Relaxed surfaces of FeSi (Pnma)

Miller indices refer to the conventional cell with roughly a = 5.3 Å, b = 3.0 Å, c = 6.0 Å. A slab's termination, or an adsorbate's site, needn't be the most stable one. Unless it was free, the lattice is the bulk crystal's, which may come from another functional.

A (011) slab (40 Fe and 40 Si atoms), relaxed in r2SCAN:
80
Lattice="8.5988 0 0 1.7833 8.4595 0 0 0 26.3835" pbc="T T F"
Si 3.192 1.355 7.232
Si 6.2 2.807 7.238
Si 8.383 5.585 7.232
Si 2.792 7.037 7.238
Fe 4.057 3.396 7.804
Fe 8.362 3.396 7.78
Fe 4.955 7.626 7.78
Fe 9.248 7.626 7.804
Fe 1.073 0.704 8.065
Fe 5.28 0.823 8.11
Fe 6.264 4.933 8.065
Fe 1.872 5.052 8.11
Si 7.514 1.342 8.615
Si 1.886 2.814 8.643
Si 4.106 5.572 8.615
Si 7.077 7.044 8.643
Si 4.163 2.155 9.774
Si 7.246 3.655 9.808
Si 9.354 6.385 9.774
Si 3.839 7.885 9.808
Fe 9.457 4.167 10.345
Fe 6.049 8.397 10.345
Fe 8.486 0.002 10.359
Fe 5.079 4.232 10.359
Fe 2.054 1.596 10.697
Fe 6.342 1.63 10.69
Fe 7.245 5.826 10.697
Fe 2.934 5.86 10.69
Si 8.531 2.159 11.344
Si 5.123 6.388 11.344
Si 2.928 3.648 11.393
Si 8.119 7.878 11.393
Si 3.1 0.279 12.368
Si 5.226 2.989 12.36
Si 8.292 4.509 12.368
Si 1.818 7.219 12.36
Fe 0.938 0.825 13.012
Fe 6.129 5.055 13.012
Fe 5.289 0.779 13.052
Fe 1.882 5.008 13.052
Fe 7.346 2.473 13.332
Fe 3.938 6.703 13.332
Fe 3.098 2.427 13.372
Fe 8.289 6.656 13.372
Si 7.409 0.263 14.024
Si 0.936 2.973 14.016
Si 4.001 4.493 14.024
Si 6.127 7.202 14.016
Si 4.104 1.093 15.039
Si 6.299 3.834 14.991
Si 9.296 5.323 15.039
Si 2.891 8.063 14.991
Fe 6.293 1.621 15.693
Fe 1.982 1.655 15.687
Fe 2.885 5.851 15.693
Fe 7.173 5.885 15.687
Fe 4.149 3.25 16.025
Fe 8.369 3.314 16.038
Fe 4.962 7.544 16.038
Fe 9.34 7.479 16.025
Si 8.472 1.096 16.61
Si 1.981 3.827 16.575
Si 5.064 5.326 16.61
Si 7.172 8.056 16.575
Si 2.151 0.437 17.741
Si 7.342 4.667 17.741
Si 5.121 1.91 17.768
Si 1.714 6.139 17.768
Fe 7.355 2.429 18.274
Fe 2.963 2.548 18.318
Fe 3.948 6.659 18.274
Fe 8.154 6.778 18.318
Fe 0.865 4.085 18.604
Fe 5.17 4.085 18.579
Fe 1.763 8.315 18.579
Fe 6.056 8.315 18.604
Si 6.435 0.445 19.145
Si 3.027 4.675 19.145
Si 0.844 1.896 19.152
Si 6.035 6.126 19.152

A (101) slab (16 Fe and 16 Si atoms), relaxed in r2SCAN:
32
Lattice="2.9456 0 0 0 8.0785 0 0 0 29.3743" pbc="T T F"
Si 0.736 1.38 7.047
Si 0.736 5.956 7.638
Fe 2.209 7.763 7.808
Fe 0.736 3.597 7.895
Fe 2.209 5.289 9.312
Fe 0.736 1.278 9.395
Si 2.209 3.052 9.772
Si 2.209 7.594 10.139
Si 0.736 5.716 11.064
Si 0.736 2.248 11.666
Fe 2.209 4.057 11.914
Fe 0.736 7.997 11.943
Fe 2.209 1.692 13.405
Fe 0.736 5.714 13.396
Si 2.209 7.505 13.743
Si 2.209 3.977 14.214
Si 0.736 2.122 15.161
Si 0.736 6.673 15.631
Fe 2.209 0.385 15.979
Fe 0.736 4.407 15.969
Fe 2.209 6.181 17.431
Fe 0.736 2.042 17.461
Si 2.209 3.852 17.708
Si 2.209 0.382 18.311
Si 0.736 6.583 19.235
Si 0.736 3.048 19.603
Fe 2.209 4.822 19.98
Fe 0.736 0.811 20.062
Fe 2.209 2.503 21.479
Fe 0.736 6.416 21.567
Si 2.209 0.143 21.736
Si 2.209 4.72 22.328

A (010) slab (32 Fe and 32 Si atoms), relaxed in r2SCAN:
64
Lattice="8.0785 0 0 0.8241 8.0863 0 0 0 24.4496" pbc="T T F"
Si 1.28 2.471 7.118
Si 5.731 6.514 7.118
Fe 4.921 0.725 7.162
Si 5.803 2.906 7.202
Fe 3.469 3.373 7.153
Fe 1.293 4.768 7.162
Si 2.176 6.949 7.202
Fe 7.921 7.416 7.153
Fe 0.897 0.706 8.519
Si 3.128 1.517 8.502
Fe 5.348 4.749 8.519
Si 7.579 5.56 8.502
Si 6.742 1.089 8.586
Fe 7.663 3.271 8.554
Si 3.115 5.133 8.586
Fe 4.036 7.314 8.554
Fe 4.882 0.763 10.001
Si 1.29 2.474 10.02
Si 5.86 3.003 10.026
Fe 3.558 3.312 10.029
Fe 1.255 4.806 10.001
Si 5.741 6.517 10.02
Si 2.233 7.047 10.026
Fe 8.01 7.355 10.029
Fe 0.875 0.715 11.504
Si 6.669 1.066 11.493
Si 3.159 1.545 11.491
Fe 7.663 3.277 11.489
Fe 5.326 4.758 11.504
Si 3.042 5.109 11.493
Si 7.61 5.588 11.491
Fe 4.036 7.32 11.489
Fe 3.577 3.329 12.945
Fe 8.028 7.372 12.945
Fe 4.866 0.767 12.961
Si 1.293 2.499 12.958
Si 5.861 2.977 12.957
Fe 1.239 4.81 12.961
Si 5.744 6.542 12.958
Si 2.234 7.02 12.957
Fe 0.893 0.732 14.421
Si 6.67 1.04 14.424
Si 3.161 1.57 14.43
Fe 7.648 3.28 14.449
Fe 5.344 4.775 14.421
Si 3.043 5.083 14.424
Si 7.613 5.613 14.43
Fe 4.02 7.323 14.449
Fe 4.867 0.773 15.896
Si 1.324 2.526 15.947
Si 5.788 2.954 15.864
Fe 3.554 3.337 15.931
Fe 1.24 4.816 15.896
Si 5.775 6.569 15.947
Si 2.161 6.997 15.864
Fe 8.006 7.381 15.931
Si 6.727 1.137 17.247
Si 3.1 5.18 17.247
Fe 0.982 0.67 17.296
Si 3.171 1.573 17.331
Fe 7.609 3.318 17.288
Fe 5.433 4.713 17.296
Si 7.623 5.616 17.331
Fe 3.982 7.361 17.288

A (111) slab (40 Fe and 40 Si atoms), relaxed in r2SCAN:
80
Lattice="8.0785 0 0 0.8241 10.0047 0 0 0 25.7495" pbc="T T F"
Fe 5.076 0.423 7.73
Fe 1.449 5.426 7.73
Si 7.135 1.534 7.822
Si 3.508 6.536 7.822
Si 3.185 1.841 7.861
Si 7.636 6.844 7.861
Si 5.916 3.558 8.06
Fe 3.613 4.152 8.076
Si 2.289 8.56 8.06
Fe 8.064 9.155 8.076
Fe 1.127 0.867 8.321
Si 1.205 3.175 8.316
Fe 5.579 5.87 8.321
Si 5.656 8.178 8.316
Fe 7.664 4.826 9.149
Fe 4.036 9.828 9.149
Fe 4.891 1.959 9.547
Fe 1.264 6.961 9.547
Fe 7.145 0.721 10.224
Si 3.077 3.382 10.226
Fe 3.518 5.724 10.224
Si 7.529 8.384 10.226
Si 6.701 3.09 10.418
Si 3.073 8.093 10.418
Si 1.41 0.459 10.579
Fe 0.851 2.728 10.646
Si 5.862 5.461 10.579
Fe 5.303 7.73 10.646
Si 4.879 0.012 10.837
Si 1.252 5.014 10.837
Fe 3.233 1.533 11.582
Fe 7.684 6.536 11.582
Fe 4.889 3.628 11.804
Fe 1.262 8.63 11.804
Si 6.791 0.14 12.526
Si 3.164 5.143 12.526
Fe 7.194 2.445 12.652
Fe 3.566 7.448 12.652
Si 1.414 2.188 12.878
Si 6.664 4.75 12.872
Si 5.866 7.191 12.878
Si 3.037 9.752 12.872
Fe 0.885 4.493 13.098
Fe 5.336 9.495 13.098
Si 4.914 1.795 13.224
Si 1.287 6.798 13.224
Fe 3.19 3.31 13.945
Fe 7.641 8.312 13.945
Fe 0.395 0.402 14.168
Fe 4.846 5.405 14.168
Si 6.827 1.924 14.913
Si 3.2 6.926 14.913
Fe 7.227 4.21 15.103
Fe 3.6 9.212 15.103
Si 2.217 1.477 15.17
Si 6.668 6.479 15.17
Si 1.378 3.848 15.332
Si 5.829 8.85 15.332
Fe 4.56 1.214 15.526
Si 5.001 3.556 15.524
Fe 0.933 6.217 15.526
Si 1.374 8.558 15.524
Fe 3.187 4.979 16.202
Fe 7.639 9.982 16.202
Fe 0.415 2.112 16.601
Fe 4.866 7.114 16.601
Fe 2.5 1.068 17.429
Si 6.874 3.763 17.433
Fe 6.951 6.071 17.429
Si 3.247 8.765 17.433
Fe 4.466 2.786 17.674
Si 2.162 3.38 17.69
Fe 0.838 7.788 17.674
Si 6.614 8.383 17.69
Si 0.442 0.094 17.888
Si 4.571 0.402 17.927
Si 4.894 5.097 17.888
Si 0.944 5.404 17.927
Fe 6.629 1.512 18.02
Fe 3.002 6.515 18.02
